Relaxed point defects in AlSc2Cu3O6 (C2/m)

Each is one defect in a periodic cell, named by the atoms that it adds and removes. Nearby atoms may have rearranged, and its site needn't be the most stable one. Unless it was free, the lattice is the bulk crystal's, which may come from another functional.

Al in place of one O atom (Al9Cu24O47Sc16, charge -3), loosely relaxed in r2SCAN:
96
Lattice="-10.7248 0 0.0156 -5.3624 9.2943 0.0078 3.5908 0 -11.3067" pbc="T T T"
Sc -7.165 6.122 -11.262
Sc -9.797 7.648 -11.278
Sc 0.879 1.488 -11.222
Sc -1.784 6.131 -11.237
Sc -4.503 1.427 -10.851
O -8.029 1.429 -10.353
O -10.651 5.91 -10.354
O -5.265 6.023 -10.353
O -2.757 7.768 -10.405
O -2.442 1.39 -10.304
O 0.025 3.153 -10.329
O -5.383 3.286 -10.32
O -8.192 4.546 -10.322
O -2.839 4.555 -10.318
O -7.879 7.755 -10.326
O -5.482 9.178 -10.318
Al -11.092 8.848 -9.157
Cu -8.817 8.282 -8.61
Cu -0.004 0.024 -8.5
Cu -2.399 1.451 -8.458
Cu -0.134 3.118 -8.502
Cu -5.524 3.317 -8.466
Cu -7.969 4.547 -8.507
Cu -2.703 4.639 -8.488
Cu -5.285 5.982 -8.513
Cu -10.864 6.618 -8.522
Cu -2.437 7.844 -8.474
Cu -7.31 1.242 -8.446
Cu -4.723 1.142 -8.042
O 0.139 0.068 -6.67
O -0.092 3.198 -6.667
O -7.881 4.648 -6.678
O -2.549 4.684 -6.656
O -10.748 5.98 -6.672
O -5.408 6.06 -6.678
O -8.144 7.905 -6.696
O -8.082 1.427 -6.596
O -2.705 1.469 -6.612
O -5.458 3.256 -6.589
O -2.891 7.861 -6.603
O -5.174 0.122 -6.405
Sc -11.62 7.758 -5.96
Sc -6.277 7.751 -5.827
Sc -8.924 3.09 -5.736
Sc -3.579 3.135 -5.683
Al -11.599 4.666 -5.663
Sc -8.951 6.217 -5.698
Al 1.779 0.016 -5.634
Sc -0.88 1.57 -5.585
Al -6.263 4.668 -5.641
Sc -3.576 6.244 -5.564
Al -8.915 9.279 -5.566
Sc -6.28 1.538 -5.476
O -1.711 3.272 -4.665
O -9.951 4.619 -4.678
O -12.4 6.112 -4.693
O -7.068 6.106 -4.708
O -9.76 7.818 -4.668
O -7.27 9.262 -4.668
O -9.745 1.448 -4.611
O -4.292 1.509 -4.589
O -7.122 3.276 -4.607
O -4.627 4.668 -4.646
O -4.497 7.906 -4.647
O -12.68 9.238 -4.595
Cu -9.819 4.594 -2.86
Cu -7.14 6.039 -2.873
Cu -12.486 6.067 -2.857
Cu -9.896 7.786 -2.861
Cu -7.144 9.258 -2.854
Cu -9.728 1.429 -2.76
Cu -4.41 1.411 -2.796
Cu -7.268 3.155 -2.777
Cu -1.812 3.221 -2.842
Cu -4.49 4.654 -2.835
Cu -4.529 7.809 -2.821
Cu -12.586 9.268 -2.745
O -4.542 1.321 -1.004
O -1.925 3.151 -1.024
O -9.712 4.615 -1.044
O -4.365 4.569 -1.03
O -12.582 5.97 -1.025
O -7.218 5.957 -1.045
O -9.964 7.8 -1.046
O -4.566 7.787 -0.994
O -7.04 9.27 -1.045
O -9.833 1.326 -0.921
O -7.314 3.089 -0.942
O -12.444 9.283 -0.894
Sc -10.754 3.008 -0.083
Sc -5.419 3.012 -0.115
Sc -8.083 7.662 -0.122
Al -5.431 9.236 -0.062
Al -8.077 4.575 -0.033
Al -2.716 4.56 -0.021
Al -10.744 9.203 0.008

Al in place of one O atom (Al9Cu24O47Sc16, charge +2, atomic moments summing to 0.6 μB), loosely relaxed in r2SCAN:
96
Lattice="-10.7248 0 0.0156 -5.3624 9.2943 0.0078 3.5908 0 -11.3067" pbc="T T T"
Sc -4.398 1.639 -11.283
Al -4.452 4.681 -11.279
Sc -7.118 6.205 -11.256
Sc -7.13 3.114 -11.206
Sc -1.756 3.134 -11.207
O -0.124 0.017 -10.3
O -7.97 1.379 -10.301
O -2.562 1.454 -10.292
O -5.245 3.261 -10.278
O 0.12 3.276 -10.282
O -8.206 4.686 -10.268
O -2.761 4.776 -10.347
O -5.262 6.101 -10.287
O -10.776 6.277 -10.29
O -2.479 7.834 -10.306
O -7.984 7.891 -10.343
Al -11.616 7.663 -9.304
Cu -5.116 0.237 -8.642
Cu 0.025 0.006 -8.471
Cu -8.006 1.382 -8.457
Cu -2.736 1.4 -8.469
Cu -5.34 3.095 -8.459
Cu -2.624 4.8 -8.494
Cu -5.274 6.107 -8.456
Cu -8.145 7.886 -8.501
Cu 0.046 3.187 -8.446
Cu -8.083 4.659 -8.435
Cu -10.535 5.739 -8.42
Cu -3.15 7.779 -8.443
O -5.194 0.077 -6.684
O -2.529 4.674 -6.659
O -8.157 7.84 -6.664
O 0.135 0.029 -6.648
O -8.104 1.402 -6.628
O -2.723 1.407 -6.644
O -5.451 3.191 -6.643
O -0.077 3.18 -6.625
O -7.905 4.644 -6.623
O -10.724 5.975 -6.602
O -5.401 6.043 -6.641
O -2.857 7.846 -6.622
Sc -11.61 7.743 -5.87
Sc -3.567 3.092 -5.72
Al -6.25 4.627 -5.65
Sc -6.267 7.731 -5.739
Al -8.952 9.288 -5.651
Sc -6.242 1.523 -5.583
Sc -0.893 1.535 -5.566
Sc -8.923 3.077 -5.645
Al -0.884 4.63 -5.625
Al -3.581 9.287 -5.622
Sc -8.941 6.188 -5.537
Sc -3.565 6.19 -5.537
O -12.39 6.101 -4.658
O -7.04 6.072 -4.665
O -9.818 7.881 -4.671
O -12.635 9.226 -4.664
O -7.307 9.242 -4.663
O -9.735 1.412 -4.594
O -4.36 1.44 -4.64
O -7.074 3.219 -4.629
O -1.736 3.232 -4.647
O -9.962 4.593 -4.592
O -4.607 4.604 -4.65
O -4.448 7.879 -4.633
Cu -7.193 6.089 -2.857
Cu -9.753 1.432 -2.757
Cu -4.439 1.463 -2.813
Cu -7.14 3.228 -2.8
Cu -1.782 3.216 -2.819
Cu -9.84 4.609 -2.77
Cu -4.431 4.569 -2.838
Cu -12.452 6.085 -2.832
Cu -9.875 7.879 -2.834
Cu -4.475 7.968 -2.82
Cu -12.501 9.292 -2.841
Cu -7.22 9.259 -2.845
O -7.004 0.089 -1.007
O -4.545 1.47 -0.973
O -1.817 3.216 -0.978
O -7.189 3.268 -0.954
O -4.265 4.62 -1.005
O -12.58 6.044 -0.985
O -7.311 6.111 -1.034
O -9.915 7.886 -0.983
O -4.53 7.995 -0.971
O -7.072 9.292 -1.01
O -9.852 1.408 -0.888
O -9.704 4.638 -0.936
Sc -5.401 6.163 -0.353
Sc -13.303 7.762 -0.213
Al -0.124 0.069 -0.137
Al -5.354 0.036 0.006
Sc -2.709 1.583 -0.007
Al -13.372 4.625 -0.013
Sc -8.098 7.765 0.012

Al in place of one O atom (Al9Cu24O47Sc16, charge -2, atomic moments summing to 0.7 μB), loosely relaxed in r2SCAN:
96
Lattice="-10.7248 0 0.0156 -5.3624 9.2943 0.0078 3.5908 0 -11.3067" pbc="T T T"
Sc -1.785 6.121 -11.27
Sc -9.822 7.642 -11.28
Al -7.164 9.211 -11.29
Sc 0.883 1.486 -11.213
Sc -7.174 6.136 -11.232
Sc -4.505 1.457 -10.88
O -10.671 5.908 -10.351
O -2.725 7.777 -10.39
O -7.986 1.416 -10.348
O -2.46 1.391 -10.301
O 0.027 3.15 -10.328
O -5.396 3.295 -10.316
O -8.196 4.544 -10.323
O -2.838 4.566 -10.323
O -5.264 6.038 -10.348
O -7.926 7.781 -10.299
O -5.483 9.179 -10.314
Al -11.145 8.875 -9.153
Cu -8.83 8.219 -8.579
Cu 0.021 0.024 -8.501
Cu -7.558 1.316 -8.466
Cu -2.401 1.447 -8.458
Cu -0.108 3.104 -8.501
Cu -5.536 3.331 -8.463
Cu -7.98 4.533 -8.506
Cu -2.698 4.647 -8.493
Cu -5.264 6.004 -8.511
Cu -10.861 6.647 -8.516
Cu -2.593 7.8 -8.501
Cu -4.731 1.16 -8.049
O 0.161 0.061 -6.674
O -0.081 3.189 -6.67
O -7.873 4.647 -6.679
O -2.538 4.679 -6.662
O -10.749 5.984 -6.671
O -5.394 6.052 -6.681
O -8.157 7.902 -6.693
O -8.021 1.406 -6.594
O -2.7 1.45 -6.619
O -5.463 3.221 -6.59
O -2.838 7.857 -6.634
O -5.197 0.143 -6.41
Sc -11.591 7.752 -5.913
Sc -6.273 7.745 -5.833
Sc -8.911 3.085 -5.75
Sc -3.566 3.126 -5.7
Al -11.591 4.657 -5.664
Sc -8.942 6.207 -5.685
Al -8.925 0.002 -5.631
Sc -0.869 1.563 -5.578
Al -6.254 4.66 -5.646
Sc -3.563 6.229 -5.568
Al -8.913 9.282 -5.57
Sc -6.26 1.532 -5.378
O -1.704 3.264 -4.668
O -9.94 4.608 -4.681
O -4.613 4.655 -4.657
O -12.393 6.104 -4.684
O -7.055 6.106 -4.711
O -9.757 7.825 -4.658
O -4.472 7.894 -4.674
O -7.258 9.252 -4.671
O -9.717 1.441 -4.636
O -4.27 1.502 -4.577
O -7.123 3.284 -4.599
O -12.675 9.213 -4.582
Cu -9.822 4.603 -2.859
Cu -7.142 6.052 -2.876
Cu -7.142 9.243 -2.854
Cu -9.706 1.436 -2.788
Cu -4.386 1.407 -2.783
Cu -7.272 3.166 -2.769
Cu -1.812 3.224 -2.843
Cu -4.477 4.642 -2.843
Cu -12.486 6.062 -2.847
Cu -9.882 7.79 -2.843
Cu -4.512 7.807 -2.848
Cu -12.6 9.255 -2.733
O -4.537 1.322 -0.99
O -1.926 3.146 -1.021
O -9.72 4.641 -1.038
O -4.364 4.563 -1.036
O -12.588 5.984 -1.012
O -7.225 5.971 -1.047
O -9.975 7.802 -1.022
O -4.571 7.786 -1.019
O -7.033 9.274 -1.04
O -9.833 1.34 -0.949
O -7.319 3.101 -0.936
O -12.459 9.287 -0.884
Sc -10.746 3.03 -0.119
Sc -5.418 3.014 -0.111
Sc -8.082 7.671 -0.125
Al -5.408 9.238 -0.101
Al -8.081 4.588 -0.029
Al -2.719 4.561 -0.018

Al in place of one Cu atom (Al9Cu23O48Sc16, charge +2), loosely relaxed in r2SCAN:
96
Lattice="-10.7248 0 0.0156 -5.3624 9.2943 0.0078 3.5908 0 -11.3067" pbc="T T T"
Al -1.787 0.008 -11.297
Sc -7.124 3.126 -11.286
Sc -1.784 3.11 -11.278
Al -9.816 4.651 -11.279
Al -4.453 4.659 -11.292
Sc -7.142 6.214 -11.286
O -5.51 0.01 -10.276
O -0.108 0.011 -10.299
O -2.607 1.426 -10.302
O -5.272 3.23 -10.29
O 0.092 3.22 -10.303
O -8.168 4.656 -10.287
O -2.808 4.671 -10.295
O -10.647 6.076 -10.287
O -5.268 6.091 -10.301
O -7.96 7.886 -10.288
O -2.593 7.869 -10.288
O -7.968 1.407 -10.111
Cu -5.397 0.017 -8.458
Cu 0.057 0.008 -8.486
Al -7.974 0.869 -8.464
Cu -2.668 1.436 -8.474
Cu -5.323 3.239 -8.464
Cu -0.031 3.247 -8.481
Cu -8.031 4.718 -8.468
Cu -2.67 4.703 -8.472
Cu -10.726 6.075 -8.459
Cu -5.337 6.08 -8.472
Cu -2.675 7.743 -8.475
Cu -8.032 7.86 -8.464
O -8.089 1.41 -6.82
O 0.171 0.012 -6.668
O -0.072 3.233 -6.655
O -2.747 7.873 -6.662
O -5.237 0.015 -6.647
O -2.737 1.426 -6.647
O -5.435 3.217 -6.641
O -7.897 4.659 -6.648
O -2.535 4.672 -6.647
O -10.799 6.092 -6.629
O -5.418 6.077 -6.644
O -8.106 7.886 -6.639
Sc -8.943 3.131 -5.652
Sc -3.555 3.107 -5.669
Al -6.252 4.654 -5.653
Al -3.553 0.01 -5.648
Sc -6.219 1.569 -5.576
Sc -0.885 1.566 -5.628
Al -11.613 4.659 -5.636
Sc -8.926 6.211 -5.643
Sc -3.579 6.185 -5.601
Sc -11.603 7.746 -5.588
Sc -6.252 7.742 -5.638
Al -3.581 9.281 -5.626
O -7.309 0.03 -4.667
O -9.708 1.437 -4.67
O -4.378 1.431 -4.653
O -7.092 3.224 -4.66
O -1.705 3.235 -4.655
O -4.609 4.634 -4.651
O -7.066 6.077 -4.654
O -4.387 7.88 -4.65
O -1.905 0.009 -4.647
O -9.957 4.649 -4.648
O -12.43 6.08 -4.63
O -9.745 7.892 -4.646
Cu -7.177 0.03 -2.824
Cu -1.757 0.034 -2.814
Cu -9.826 1.436 -2.814
Cu -4.463 1.437 -2.817
Cu -7.164 3.226 -2.82
Cu -1.771 3.221 -2.819
Cu -9.828 4.647 -2.811
Cu -4.466 4.636 -2.822
Cu -12.509 6.074 -2.801
Cu -7.148 6.074 -2.823
Cu -9.829 7.891 -2.813
Cu -4.464 7.885 -2.818
O -7.027 0.008 -0.992
O -1.624 0.032 -0.971
O -9.946 1.433 -0.959
O -4.552 1.431 -0.982
O -7.228 3.236 -0.983
O -1.844 3.219 -0.979
O -9.7 4.65 -0.973
O -4.322 4.634 -0.993
O -12.591 6.073 -0.971
O -7.227 6.08 -0.993
O -9.914 7.891 -0.98
O -4.542 7.878 -0.985
Sc -8.047 1.567 -0.015
Sc -2.712 1.565 -0.045
Sc -5.353 6.178 -0.038
Sc -13.4 7.737 0.013
Sc -8.057 7.748 -0.036
Al -5.35 9.28 -0.017

Al in place of one Cu atom (Al9Cu23O48Sc16, charge +1, atomic moments summing to 0.7 μB), loosely relaxed in r2SCAN:
96
Lattice="-10.7248 0 0.0156 -5.3624 9.2943 0.0078 3.5908 0 -11.3067" pbc="T T T"
Sc -1.785 3.107 -11.281
Al -9.818 4.653 -11.282
Sc -9.813 7.74 -11.284
O -5.5 0.007 -10.301
O -0.113 0.009 -10.307
O -2.602 1.424 -10.303
O -5.276 3.228 -10.295
O 0.089 3.222 -10.304
O -8.169 4.657 -10.289
O -2.811 4.663 -10.301
O -10.646 6.072 -10.29
O -5.271 6.083 -10.303
O -2.593 7.847 -10.33
O -7.956 7.882 -10.291
O -7.97 1.453 -10.159
Cu -5.442 0.027 -8.459
Cu 0.093 0.011 -8.485
Al -7.96 0.942 -8.461
Cu -2.67 1.434 -8.474
Cu -5.331 3.224 -8.467
Cu -0.028 3.24 -8.479
Cu -8.031 4.714 -8.467
Cu -2.669 4.694 -8.472
Cu -10.727 6.078 -8.46
Cu -5.337 6.079 -8.471
Cu -2.673 7.8 -8.475
Cu -8.034 7.866 -8.464
O -8.103 1.456 -6.769
O 0.163 0.009 -6.652
O -0.068 3.232 -6.651
O -5.224 0.009 -6.633
O -2.739 1.425 -6.645
O -5.432 3.221 -6.64
O -7.896 4.659 -6.644
O -2.532 4.665 -6.642
O -10.794 6.085 -6.628
O -5.419 6.073 -6.64
O -2.75 7.849 -6.621
O -8.109 7.882 -6.636
Sc -3.556 3.105 -5.666
Al -3.56 0.007 -5.646
Sc -6.225 1.564 -5.597
Sc -0.885 1.56 -5.638
Sc -8.936 3.125 -5.642
Al -11.61 4.656 -5.633
Al -6.249 4.654 -5.649
Sc -8.929 6.21 -5.637
Sc -3.572 6.194 -5.607
Sc -11.611 7.748 -5.614
Sc -6.25 7.742 -5.647
Al -3.578 9.283 -5.628
O -7.303 0.032 -4.662
O -9.72 1.436 -4.66
O -7.081 3.227 -4.655
O -1.703 3.23 -4.655
O -7.066 6.076 -4.652
O -1.911 0.006 -4.649
O -4.379 1.434 -4.65
O -4.608 4.633 -4.649
O -9.959 4.651 -4.643
O -12.423 6.072 -4.628
O -9.745 7.883 -4.642
O -4.398 7.88 -4.645
Cu -7.167 0.029 -2.822
Cu -1.766 0.033 -2.818
Cu -9.829 1.437 -2.813
Cu -4.463 1.439 -2.817
Cu -7.157 3.225 -2.818
Cu -1.777 3.221 -2.821
Cu -9.828 4.649 -2.81
Cu -4.466 4.631 -2.821
Cu -12.505 6.07 -2.8
Cu -7.152 6.069 -2.823
Cu -9.828 7.881 -2.812
Cu -4.466 7.878 -2.819
O -7.018 0.004 -0.991
O -1.63 0.032 -0.978
O -9.938 1.434 -0.967
O -4.55 1.433 -0.984
O -7.229 3.229 -0.984
O -1.853 3.225 -0.984
O -4.324 4.632 -0.994
O -9.699 4.651 -0.977
O -12.59 6.074 -0.972
O -7.233 6.071 -0.995
O -9.91 7.884 -0.982
O -4.535 7.877 -0.993
Al -5.37 0.005 0.008
Sc -8.048 1.558 -0.005
Sc -2.704 1.563 -0.031
Sc -10.722 3.121 0.013
Al -8.046 4.654 0.012
Sc -10.729 6.212 0.016
Sc -5.359 6.188 -0.032
Sc -8.047 7.747 -0.012
Al -5.354 9.282 -0.016

One interstitial Cu atom (Al16Cu49O96Sc32, charge +1), loosely relaxed in r2SCAN:
193
Lattice="-10.7248 -9.2943 0.0156 10.7248 -9.2943 -0.0156 -8.9532 0 11.3145" pbc="T T T"
Al -2.681 -13.942 0.007
Sc -2.674 -10.84 0.026
Sc 8.037 -10.84 -0.01
Al 5.361 -9.297 -0.004
Sc 2.676 -7.754 0.01
Sc -8.049 -7.733 0.04
Sc 8.047 -7.747 -0.011
Sc -0.011 -6.203 0.001
Al -0.004 0.001 0.003
O -0.817 -17.167 0.996
O -3.509 -15.363 0.995
O 1.855 -15.359 0.995
O -1.039 -13.941 0.993
O 4.323 -13.938 0.984
O -3.533 -12.521 0.992
O 1.858 -12.514 0.98
O -6.177 -10.713 1.01
O -0.817 -10.718 0.995
O 4.539 -10.718 0.983
O -9.069 -9.324 1.003
O -3.722 -9.288 1.01
O 1.641 -9.298 0.992
O 7.007 -9.293 0.986
O -6.175 -7.866 1.008
O -0.821 -7.87 0.997
O 4.548 -7.864 0.993
O -3.505 -6.068 0.994
O 1.858 -6.064 0.993
O 4.33 -4.66 1
O -1.04 -4.638 0.991
O -3.503 -3.222 0.992
O 1.844 -3.223 1.002
O -0.814 -1.432 0.992
Cu -7.107 -12.301 2.169
Cu -0.896 -17.159 2.825
Cu -3.595 -15.371 2.825
Cu -6.113 -14.297 2.849
Cu -0.896 -13.942 2.82
Cu -3.602 -12.509 2.827
Cu 1.78 -12.51 2.812
Cu -0.892 -10.723 2.824
Cu 4.462 -10.728 2.812
Cu -8.946 -9.331 2.837
Cu -3.581 -9.292 2.842
Cu 1.775 -9.301 2.82
Cu 7.145 -9.296 2.812
Cu -0.897 -7.867 2.826
Cu -6.242 -7.813 2.839
Cu 4.472 -7.828 2.826
Cu -8.942 -6.07 2.84
Cu -3.586 -6.075 2.824
Cu 1.79 -6.081 2.829
Cu -6.269 -4.649 2.829
Cu -0.907 -4.622 2.819
Cu -3.588 -3.218 2.822
Cu 1.401 -3.234 2.835
Cu -0.855 -1.462 2.827
Cu -6.037 -10.409 2.866
O -0.763 -13.95 4.647
O 1.698 -12.517 4.642
O 4.388 -10.712 4.641
O 1.92 -9.293 4.646
O -0.765 -4.656 4.648
O -3.648 -15.364 4.658
O -6.109 -14.003 4.665
O -9.08 -12.51 4.673
O -3.677 -12.508 4.66
O -11.684 -10.716 4.673
O -6.296 -10.671 4.669
O -0.976 -10.713 4.652
O -14.163 -9.297 4.667
O -8.802 -9.312 4.667
O -3.444 -9.304 4.669
O -11.705 -7.869 4.669
O -6.342 -7.856 4.666
O -0.979 -7.87 4.655
O 4.376 -7.858 4.656
O -9.016 -6.07 4.669
O -3.657 -6.073 4.653
O 1.718 -6.064 4.661
O -6.126 -4.652 4.657
O -3.664 -3.222 4.651
Sc -4.476 -17.041 5.646
Al 0.882 -13.94 5.642
Sc -7.158 -12.391 5.551
Sc -1.8 -12.394 5.623
Sc 0.883 -10.846 5.647
Al 3.565 -9.294 5.639
Sc -9.837 -7.748 5.643
Sc 0.886 -7.742 5.635
Al -4.479 -4.647 5.647
Sc -7.162 -3.096 5.641
Sc -1.798 -3.095 5.636
Sc -7.164 -15.494 5.732
Sc -1.793 -15.493 5.666
Al -4.475 -13.946 5.664
Sc -9.84 -10.839 5.728
Sc -4.472 -10.846 5.725
Al -12.52 -9.293 5.662
Al -7.157 -9.288 5.671
Al -1.792 -9.295 5.654
Sc -4.475 -7.742 5.655
Sc -7.159 -6.191 5.676
Sc -1.799 -6.198 5.656
Al 0.879 -4.649 5.662
Sc -4.477 -1.548 5.654
O -8.189 -13.903 6.649
O -2.832 -13.933 6.645
O -5.332 -12.533 6.637
O 0.057 -12.519 6.633
O -7.949 -10.74 6.643
O 2.748 -10.721 6.625
O -0.146 -9.29 6.643
O 5.212 -9.292 6.632
O -2.613 -7.872 6.647
O -5.293 -6.067 6.649
O 0.067 -6.072 6.645
O -2.834 -4.645 6.636
O -5.302 -3.223 6.644
O -5.277 -15.377 6.668
O -10.679 -12.527 6.676
O -13.337 -10.718 6.654
O -2.598 -10.723 6.655
O -10.88 -9.28 6.67
O -5.512 -9.272 6.671
O -13.342 -7.872 6.661
O -7.983 -7.873 6.657
O 2.737 -7.884 6.652
O -10.652 -6.074 6.655
O -8.199 -4.638 6.652
Cu -8.058 -17.169 8.498
Cu -5.367 -15.378 8.494
Cu -8.053 -13.908 8.479
Cu -2.698 -13.933 8.472
Cu -10.751 -12.515 8.503
Cu -5.402 -12.525 8.47
Cu -0.022 -12.514 8.463
Cu -13.409 -10.71 8.482
Cu -8.042 -10.735 8.476
Cu -2.682 -10.723 8.484
Cu -16.092 -9.272 8.489
Cu -10.745 -9.277 8.498
Cu -5.377 -9.27 8.495
Cu -0.013 -9.293 8.474
Cu -13.416 -7.862 8.49
Cu -8.058 -7.864 8.488
Cu -2.69 -7.869 8.476
Cu -10.735 -6.078 8.486
Cu -5.373 -6.082 8.477
Cu -0.014 -6.079 8.476
Cu -2.688 -4.659 8.458
Cu -8.074 -4.648 8.478
Cu -5.388 -3.234 8.474
Cu -8.067 -1.422 8.466
O -8.127 -17.171 10.329
O -10.817 -15.366 10.324
O -5.461 -15.37 10.321
O -13.273 -13.956 10.3
O -7.922 -13.941 10.31
O -10.829 -12.513 10.332
O -5.457 -12.519 10.306
O -13.49 -10.699 10.316
O -8.138 -10.716 10.309
O -2.773 -10.716 10.313
O -15.951 -9.275 10.32
O -10.604 -9.296 10.326
O -5.236 -9.285 10.321
O 0.125 -9.294 10.305
O -13.493 -7.862 10.323
O -8.135 -7.868 10.321
O -2.77 -7.878 10.307
O -10.818 -6.068 10.319
O -5.457 -6.081 10.31
O -7.928 -4.652 10.308
O -13.283 -4.645 10.317
O -10.826 -3.221 10.311
O -5.468 -3.245 10.314
O -8.151 -1.421 10.294
Sc -14.287 -12.392 11.216
Sc -17.012 -10.817 11.22
Sc -8.954 -15.49 11.305
Al -6.277 -13.939 11.306
Sc -8.956 -12.39 11.302
Sc -3.596 -12.39 11.299
Sc -6.275 -10.843 11.299
Al -14.305 -9.273 11.309
Al -8.954 -9.295 11.31
Sc -11.632 -7.74 11.315
Sc -14.32 -6.186 11.311
Sc -3.583 -6.216 11.274
Al -6.295 -4.681 11.271
Al -11.643 -4.646 11.312
Sc -8.976 -3.097 11.277
